Relaxed structures: Fddd Sc2Te3(001) on P3221 SiO2(10-11)

2 cells of Sc2Te3(001) on 3 of SiO2(10-11), with [110] along [2-1-1-3]; the film is strained by +2.2% and +1.4% in the plane and −0.6% along its normal. The learned potential PET-MAD placed the film on the substrate, for up to three pairs of terminations. DFT then relaxed up to 6 Å on each side of the interface, with the rest of the substrate held and the rest of the film rigid, and the same atoms of each slab alone.

The interface (108 O, 32 Sc, 54 Si and 48 Te atoms), relaxed in r2SCAN+rVV10:
242
Lattice="2.437 6.8404 0 -12.185 6.8404 0 0 0 57.6" pbc="T T F"
O -8.968 6.982 7.295
O -4.094 6.982 7.295
O 0.78 6.982 7.295
O -6.568 5.485 7.442
O -1.694 5.485 7.442
O -9.005 12.325 7.442
Si -7.606 6.693 7.905
Si -2.732 6.693 7.905
Si 2.142 6.693 7.905
O -3.172 3.316 8.027
O -10.483 10.157 8.027
O -5.609 10.157 8.027
Si -6.869 4.304 8.485
Si -1.995 4.304 8.485
Si -9.306 11.144 8.485
O -11.675 7.887 8.639
O -6.801 7.887 8.639
O -1.927 7.887 8.639
Si -4.204 2.579 9.032
Si 0.67 2.579 9.032
O -5.615 3.442 9.049
O -0.741 3.442 9.049
Si -6.641 9.419 9.032
O -8.052 10.282 9.049
O -7.765 5.482 9.484
O -2.891 5.482 9.484
O -10.202 12.323 9.484
O -3.419 2.608 10.482
O -10.73 9.449 10.482
O -5.856 9.449 10.482
Si -8.576 5.924 10.874
Si -3.702 5.924 10.874
Si 1.172 5.924 10.874
O -8.772 7.538 10.853
O -3.898 7.538 10.853
O 0.976 7.538 10.853
O -5.158 5.261 11.075
O -0.284 5.261 11.075
O -7.595 12.101 11.075
Si -2.355 1.904 11.492
Si -9.666 8.745 11.492
Si -4.792 8.745 11.492
O -7.618 5.372 12.05
O -2.744 5.372 12.05
O -10.055 12.213 12.05
O -1.33 3.045 12.071
O -8.641 9.886 12.071
O -3.767 9.886 12.071
Si -6.179 4.657 12.197
Si -1.305 4.657 12.197
Si -8.616 11.497 12.197
O -10.51 8.105 12.707
O -5.636 8.105 12.707
O -0.762 8.105 12.707
O -5.636 5.041 13.665
O -0.762 5.041 13.665
O -8.073 11.881 13.665
Si -11.053 8.488 14.175
Si -6.179 8.488 14.175
Si -1.305 8.488 14.175
O -3.767 3.26 14.302
O 1.107 3.26 14.302
O -6.204 10.1 14.302
O -0.345 1.033 14.37
O -7.656 7.874 14.37
O -2.782 7.874 14.37
Si -4.701 4.455 14.847
Si 0.173 4.455 14.847
Si -7.138 11.295 14.847
O -10.093 7.877 15.324
O -5.219 7.877 15.324
O -0.345 7.877 15.324
O -8.641 5.65 15.392
O -3.767 5.65 15.392
O 1.107 5.65 15.392
Si -8.616 7.262 15.519
Si -3.742 7.262 15.519
Si 1.132 7.262 15.519
O -5.636 3.869 16.029
O -0.762 3.869 16.029
O -8.073 10.709 16.029
O -0.762 0.805 16.987
O -8.073 7.645 16.987
O -3.199 7.645 16.987
Si -6.179 4.253 17.497
Si -1.305 4.253 17.497
Si -8.616 11.093 17.497
O -6.204 5.864 17.624
O -1.33 5.864 17.624
O -8.641 12.705 17.624
O -2.782 3.638 17.692
O -10.093 10.478 17.692
O -5.219 10.478 17.692
Si -12.012 7.059 18.169
Si -7.138 7.059 18.169
Si -2.264 7.059 18.169
O -5.219 3.641 18.645
O -0.345 3.641 18.645
O -7.656 10.481 18.645
O -11.078 8.255 18.714
O -6.204 8.255 18.714
O -1.33 8.255 18.714
Si -3.742 3.026 18.84
Si -11.053 9.866 18.84
Si -6.179 9.866 18.84
O -8.073 6.474 19.35
O -3.199 6.474 19.35
O 1.675 6.474 19.35
O -3.199 3.41 20.309
O -10.51 10.25 20.309
O -5.636 10.25 20.309
O -1.065 1.774 20.725
Si -3.744 6.903 20.799
Si 1.237 6.996 20.801
Si -8.598 6.802 20.868
O -3.793 8.51 20.885
O -0.297 6.579 21
O -10.008 6.063 21.14
O -5.181 6.263 21.109
O -8.799 8.397 21.091
Si -2.005 2.946 21.313
Si -4.695 9.689 21.494
Si -9.715 9.643 21.561
O -1.133 4.229 21.725
O -2.729 6.376 21.909
O -6.175 4.025 22.016
O -7.569 6.295 22.012
O 2.148 6.337 21.966
Si -1.241 5.811 22.052
O -8.769 10.807 22.153
Si -6.123 5.62 22.257
Si -8.636 12.417 22.262
O -2.608 2.256 22.654
O -10.809 9.222 22.691
O -5.547 9.12 22.767
O -0.808 6.162 23.54
O -3.349 4.49 23.712
O -5.594 5.839 23.776
O -8.198 12.737 23.786
Si -3.239 2.901 23.969
Si -10.991 9.632 24.25
O -6.056 11.271 24.158
O -2.209 9.055 24.261
Si -5.8 9.684 24.267
O 0.714 4.304 24.467
Si -4.234 5.535 24.631
Si -9.475 5.528 24.861
Si -0.192 5.581 24.903
O -3.57 6.987 24.855
O -9.525 9.485 24.904
O 0.187 1.743 24.955
O -7.009 8.904 24.997
O -8.668 6.919 25.096
O -2.268 2.603 25.287
Si -3.251 8.472 25.34
O -4.553 9.426 25.27
O 0.747 6.82 25.393
Si -8.462 8.449 25.494
Si -1.164 1.432 25.778
O -1.351 5.205 25.939
O -4.263 4.769 26.041
O -7.498 11.749 26.27
Sc -2.627 4.131 26.922
Te -2.237 8.593 27.631
Te -6.712 5.381 27.802
Te 1.046 4.999 27.925
Sc -6.794 10.918 27.852
Te -8.821 8.731 27.966
Te -0.953 1.843 28.231
Sc -0.508 6.725 29.379
Sc -5.562 3.656 29.713
Te -3.018 5.185 29.668
Te -5.451 8.872 29.791
Sc -7.622 6.988 29.926
Sc -10.002 10.658 29.964
Te -7.816 12.431 30.025
Te -1.534 8.621 31.524
Te 0.517 5.274 31.788
Sc -6.591 10.512 31.842
Sc -1.921 3.721 31.873
Te -8.995 8.761 31.857
Te -6.565 5.257 31.965
Te -0.605 1.946 33.882
Te -2.967 5.362 33.882
Sc -7.878 7.074 33.902
Sc -0.567 7.074 33.902
Te -5.479 8.786 33.882
Te -7.841 12.202 33.882
Sc -1.787 3.655 35.922
Te -6.662 5.361 35.918
Te 0.649 5.361 35.918
Sc -11.533 7.073 35.915
Sc -4.222 7.073 35.915
Te -9.094 8.787 35.92
Te -1.783 8.786 35.92
Sc -6.661 10.495 35.922
Sc -7.876 7.075 37.936
Sc -0.565 7.075 37.936
Te -0.576 1.914 37.955
Te -2.994 5.396 37.954
Te -5.45 8.754 37.955
Te -7.868 12.236 37.954
Te -6.652 5.397 40.025
Te 0.659 5.397 40.025
Sc -11.532 7.074 40.042
Sc -4.221 7.074 40.042
Te -9.103 8.752 40.028
Te -1.792 8.752 40.028
Te -0.564 1.946 42.061
Sc -5.443 3.655 42.057
Te -3.008 5.361 42.06
Sc -7.877 7.072 42.068
Sc -0.566 7.072 42.068
Te -5.438 8.787 42.061
Sc -10.317 10.496 42.057
Te -7.882 12.202 42.06
Te -6.625 5.363 44.1
Te 0.686 5.363 44.1
Sc -11.535 7.073 44.078
Sc -4.224 7.073 44.078
Te -9.133 8.785 44.097
Te -1.822 8.785 44.097
Sc -5.441 3.655 46.102
Sc -10.315 10.495 46.102
Te -0.509 1.951 46.177
Te -3.059 5.354 46.174
Te -5.383 8.792 46.177
Te -7.934 12.194 46.174
Te -6.731 5.442 48.078
Te 0.58 5.442 48.078
Te -9.032 8.707 48.078
Te -1.721 8.707 48.078
Sc -1.788 3.653 48.277
Sc -11.534 7.074 48.28
Sc -4.223 7.074 48.28
Sc -6.662 10.494 48.277
Sc -5.442 3.658 49.762
Sc -10.316 10.498 49.762
Te -0.406 2.068 50.291
Te -3.162 5.235 50.298
Te -5.28 8.908 50.291
Te -8.036 12.076 50.298

The strained slab of Fddd Sc2Te3(001) alone (32 Sc and 48 Te atoms), relaxed in r2SCAN+rVV10:
80
Lattice="2.437 6.8404 0 -12.185 6.8404 0 0 0 35.84" pbc="T T F"
Te -6.84 5.28 6.622
Te 0.471 5.28 6.621
Te -8.943 8.961 6.622
Te -1.632 8.96 6.622
Sc -1.799 3.7 7.11
Sc -6.673 10.541 7.111
Sc -5.455 3.701 8.633
Sc -7.891 7.121 8.641
Sc -0.58 7.121 8.641
Sc -10.329 10.541 8.633
Te -0.516 1.917 8.811
Te -3.081 5.484 8.812
Te -5.39 8.757 8.812
Te -7.955 12.325 8.813
Te -6.726 5.402 10.733
Te 0.585 5.402 10.733
Te -9.058 8.837 10.733
Te -1.747 8.837 10.733
Sc -1.799 3.699 10.805
Sc -6.673 10.539 10.805
Te -0.62 1.99 12.811
Te -2.982 5.406 12.811
Sc -7.893 7.118 12.831
Sc -0.582 7.118 12.831
Te -5.494 8.83 12.811
Te -7.856 12.246 12.811
Te -6.677 5.405 14.847
Te 0.634 5.405 14.847
Sc -11.548 7.117 14.844
Sc -4.237 7.117 14.844
Te -9.109 8.83 14.849
Te -1.798 8.83 14.849
Sc -1.802 3.699 14.851
Sc -6.676 10.539 14.851
Te -0.591 1.958 16.884
Te -3.009 5.44 16.883
Sc -7.891 7.119 16.866
Sc -0.58 7.119 16.866
Te -5.465 8.798 16.884
Te -7.883 12.28 16.883
Te -6.667 5.441 18.954
Te 0.644 5.441 18.954
Sc -11.547 7.118 18.971
Sc -4.236 7.118 18.971
Te -9.118 8.796 18.957
Te -1.807 8.796 18.957
Te -0.579 1.99 20.99
Sc -5.458 3.699 20.986
Te -3.023 5.405 20.989
Sc -7.892 7.116 20.997
Sc -0.581 7.116 20.997
Te -5.453 8.831 20.99
Sc -10.332 10.54 20.986
Te -7.897 12.246 20.989
Te -6.639 5.406 23.029
Te 0.672 5.406 23.029
Sc -11.55 7.117 23.007
Sc -4.239 7.117 23.007
Te -9.148 8.829 23.026
Te -1.837 8.829 23.026
Sc -5.456 3.699 25.031
Sc -10.33 10.539 25.031
Te -0.523 1.995 25.106
Te -3.074 5.398 25.103
Te -5.397 8.835 25.106
Te -7.948 12.238 25.103
Te -6.746 5.486 27.007
Te 0.565 5.486 27.007
Te -9.047 8.751 27.007
Te -1.736 8.751 27.007
Sc -1.803 3.697 27.206
Sc -11.549 7.118 27.209
Sc -4.238 7.118 27.209
Sc -6.677 10.537 27.206
Sc -5.457 3.701 28.692
Sc -10.331 10.542 28.692
Te -0.421 2.112 29.22
Te -3.176 5.279 29.227
Te -5.295 8.952 29.22
Te -8.05 12.119 29.227

The interface (108 O, 32 Sc, 54 Si and 48 Te atoms), relaxed in r2SCAN+rVV10:
242
Lattice="2.437 6.8404 0 -12.185 6.8404 0 0 0 60.48" pbc="T T F"
O -0.618 2.595 7.741
O -7.929 9.435 7.741
O -3.055 9.435 7.741
Si -1.241 3.105 9.034
Si -8.552 9.945 9.034
Si -3.678 9.945 9.034
O -6.097 4.836 9.233
O -1.223 4.836 9.233
O -8.534 11.677 9.233
O -2.802 2.795 9.422
O -10.113 9.635 9.422
O -5.239 9.635 9.422
Si -6.719 5.871 10.196
Si -1.845 5.871 10.196
Si -9.156 12.712 10.196
O -11.034 7.322 10.292
O -6.16 7.322 10.292
O -1.286 7.322 10.292
O -0.416 2.668 10.43
O -7.727 9.509 10.43
O -2.853 9.509 10.43
Si -3.779 2.146 10.483
Si -11.091 8.986 10.483
Si -6.216 8.986 10.483
O -8.015 5.514 11.039
O -3.141 5.514 11.039
O 1.733 5.514 11.039
O -3.243 2.411 11.991
O -10.554 9.251 11.991
O -5.68 9.251 11.991
Si -8.625 5.906 12.513
Si -3.751 5.906 12.513
Si 1.123 5.906 12.513
O -5.261 5.304 12.608
O -0.387 5.304 12.608
O -8.641 7.499 12.616
O -3.767 7.499 12.616
O 1.107 7.499 12.616
O -7.698 12.145 12.608
Si -2.279 1.862 13.142
Si -9.59 8.702 13.142
Si -4.716 8.702 13.142
O -7.673 5.252 13.628
O -2.799 5.252 13.628
O -10.11 12.092 13.628
O -1.33 3.045 13.687
O -8.641 9.886 13.687
O -3.767 9.886 13.687
Si -6.179 4.657 13.814
Si -1.305 4.657 13.814
Si -8.616 11.497 13.814
O -10.51 8.105 14.324
O -5.636 8.105 14.324
O -0.762 8.105 14.324
O -5.636 5.041 15.282
O -0.762 5.041 15.282
O -8.073 11.881 15.282
Si -11.053 8.488 15.792
Si -6.179 8.488 15.792
Si -1.305 8.488 15.792
O -3.767 3.26 15.919
O 1.107 3.26 15.919
O -6.204 10.1 15.919
O -0.345 1.033 15.987
O -7.656 7.874 15.987
O -2.782 7.874 15.987
Si -4.701 4.455 16.464
Si 0.173 4.455 16.464
Si -7.138 11.295 16.464
O -10.093 7.877 16.94
O -5.219 7.877 16.94
O -0.345 7.877 16.94
O -8.641 5.65 17.009
O -3.767 5.65 17.009
O 1.107 5.65 17.009
Si -8.616 7.262 17.135
Si -3.742 7.262 17.135
Si 1.132 7.262 17.135
O -5.636 3.869 17.645
O -0.762 3.869 17.645
O -8.073 10.709 17.645
O -0.762 0.805 18.604
O -8.073 7.645 18.604
O -3.199 7.645 18.604
Si -6.179 4.253 19.114
Si -1.305 4.253 19.114
Si -8.616 11.093 19.114
O -6.204 5.864 19.24
O -1.33 5.864 19.24
O -8.641 12.705 19.24
O -2.782 3.638 19.309
O -10.093 10.478 19.309
O -5.219 10.478 19.309
Si -12.012 7.059 19.785
Si -7.138 7.059 19.785
Si -2.264 7.059 19.785
O -5.219 3.641 20.262
O -0.345 3.641 20.262
O -11.078 8.255 20.33
O -6.204 8.255 20.33
O -1.33 8.255 20.33
O -7.656 10.481 20.262
Si -3.742 3.026 20.457
Si -11.053 9.866 20.457
Si -6.179 9.866 20.457
O -8.073 6.474 20.967
O -3.199 6.474 20.967
O 1.675 6.474 20.967
O -3.199 3.41 21.925
O -10.51 10.25 21.925
O -5.636 10.25 21.925
O -5.264 5.974 22.44
O -0.485 6.439 22.399
Si -3.904 6.803 22.364
Si -8.552 6.967 22.434
Si 1.051 6.951 22.36
O -8.428 8.584 22.391
O -1.314 1.691 22.544
O -10.109 6.546 22.683
O -4.01 8.355 22.693
Si -9.388 9.746 22.977
Si -2.208 2.916 23.116
Si -4.922 9.612 23.24
O -1.189 4.137 23.38
O -8.535 11.058 23.357
Si -1.255 5.702 23.614
O -2.893 6.176 23.644
O -7.596 6.299 23.558
O -6.345 3.927 23.74
Si -6.194 5.523 23.722
O 1.92 6.305 23.684
Si -8.549 12.599 23.788
O -10.181 9.109 24.19
O -5.893 9.092 24.405
O -2.973 2.532 24.465
O -0.485 6.175 24.931
O -5.266 5.939 24.988
Si 1.082 6.004 25.348
O -10.72 6.103 25.29
Si -3.711 6.065 25.347
O 1.497 4.5 25.456
Si -10.68 9.717 25.611
O -0.012 2.406 25.741
O -6.43 11.234 25.677
O -2.966 4.751 25.836
O -3.289 7.458 25.887
Si -3.169 3.114 26.016
Si -6.099 9.681 25.977
O -4.661 2.877 26.449
Si -9.615 5.607 26.523
O -8.617 6.881 26.523
O 1.423 7.025 26.458
O -9.656 9.31 26.704
O -4.687 9.546 26.697
O -7.154 8.873 26.836
O -2.147 2.465 27.034
Si -3.362 8.703 27.011
Si -0.708 1.7 27.057
Si -8.581 8.28 27.38
O 0.2 1.738 28.313
O -3.217 8.081 28.421
Te -8.189 11.842 28.567
O -8.995 8.16 28.897
Sc -10.793 7.766 29.752
Te -3.434 2.991 30.23
Te -5.806 6.45 30.163
Te 1.215 6.286 30.296
Sc -3.355 8.078 30.396
Te 0.419 2.827 31.932
Te -9.509 6.362 32.12
Sc -2.161 1.349 32.164
Sc -4.62 4.675 32.151
Te -4.707 9.814 32.21
Te -2.136 6.341 32.273
Sc -6.931 7.858 32.309
Sc -9.681 11.745 32.341
Sc -10.658 8.119 34.123
Te -8.306 9.824 34.056
Te -3.437 2.974 34.243
Sc -3.358 8.098 34.237
Te -5.777 6.37 34.309
Te 1.482 6.512 34.359
Te 0.338 2.945 36.283
Sc -4.573 4.657 36.303
Te -9.485 6.369 36.283
Te -2.174 6.369 36.283
Te -4.536 9.785 36.283
Sc -9.447 11.498 36.303
Te -3.357 2.944 38.319
Sc -8.228 4.656 38.316
Sc -0.917 4.656 38.316
Te -5.789 6.369 38.321
Te 1.522 6.37 38.321
Sc -10.668 8.078 38.324
Sc -3.357 8.078 38.324
Te -8.232 9.784 38.319
Sc -4.571 4.658 40.338
Sc -9.445 11.499 40.338
Te 0.311 2.979 40.355
Te -9.456 6.337 40.356
Te -2.145 6.337 40.356
Te -4.563 9.819 40.355
Te -3.347 2.98 42.426
Sc -8.228 4.657 42.443
Sc -0.917 4.657 42.443
Te -5.799 6.335 42.429
Te 1.512 6.335 42.429
Te -8.221 9.821 42.426
Sc -2.139 1.238 44.458
Te 0.297 2.944 44.461
Sc -4.572 4.655 44.469
Te -9.444 6.37 44.463
Te -2.133 6.37 44.463
Sc -7.013 8.079 44.458
Te -4.577 9.785 44.461
Sc -9.446 11.496 44.469
Te -3.32 2.946 46.501
Sc -8.23 4.656 46.479
Sc -0.919 4.656 46.479
Te -5.828 6.368 46.498
Te 1.483 6.368 46.498
Te -8.194 9.786 46.501
Sc -2.137 1.238 48.504
Sc -7.011 8.079 48.504
Te 0.245 2.937 48.575
Te -9.389 6.375 48.578
Te -2.078 6.375 48.578
Te -4.629 9.777 48.575
Te -3.427 3.025 50.48
Te -5.727 6.29 50.479
Te 1.584 6.29 50.479
Te -8.3 9.865 50.48
Sc -8.229 4.657 50.681
Sc -0.918 4.657 50.681
Sc -10.668 8.077 50.678
Sc -3.357 8.077 50.678
Sc -2.137 1.241 52.164
Sc -7.011 8.081 52.164
Te 0.143 2.818 52.699
Te -9.287 6.491 52.693
Te -1.976 6.491 52.693
Te -4.731 9.659 52.699
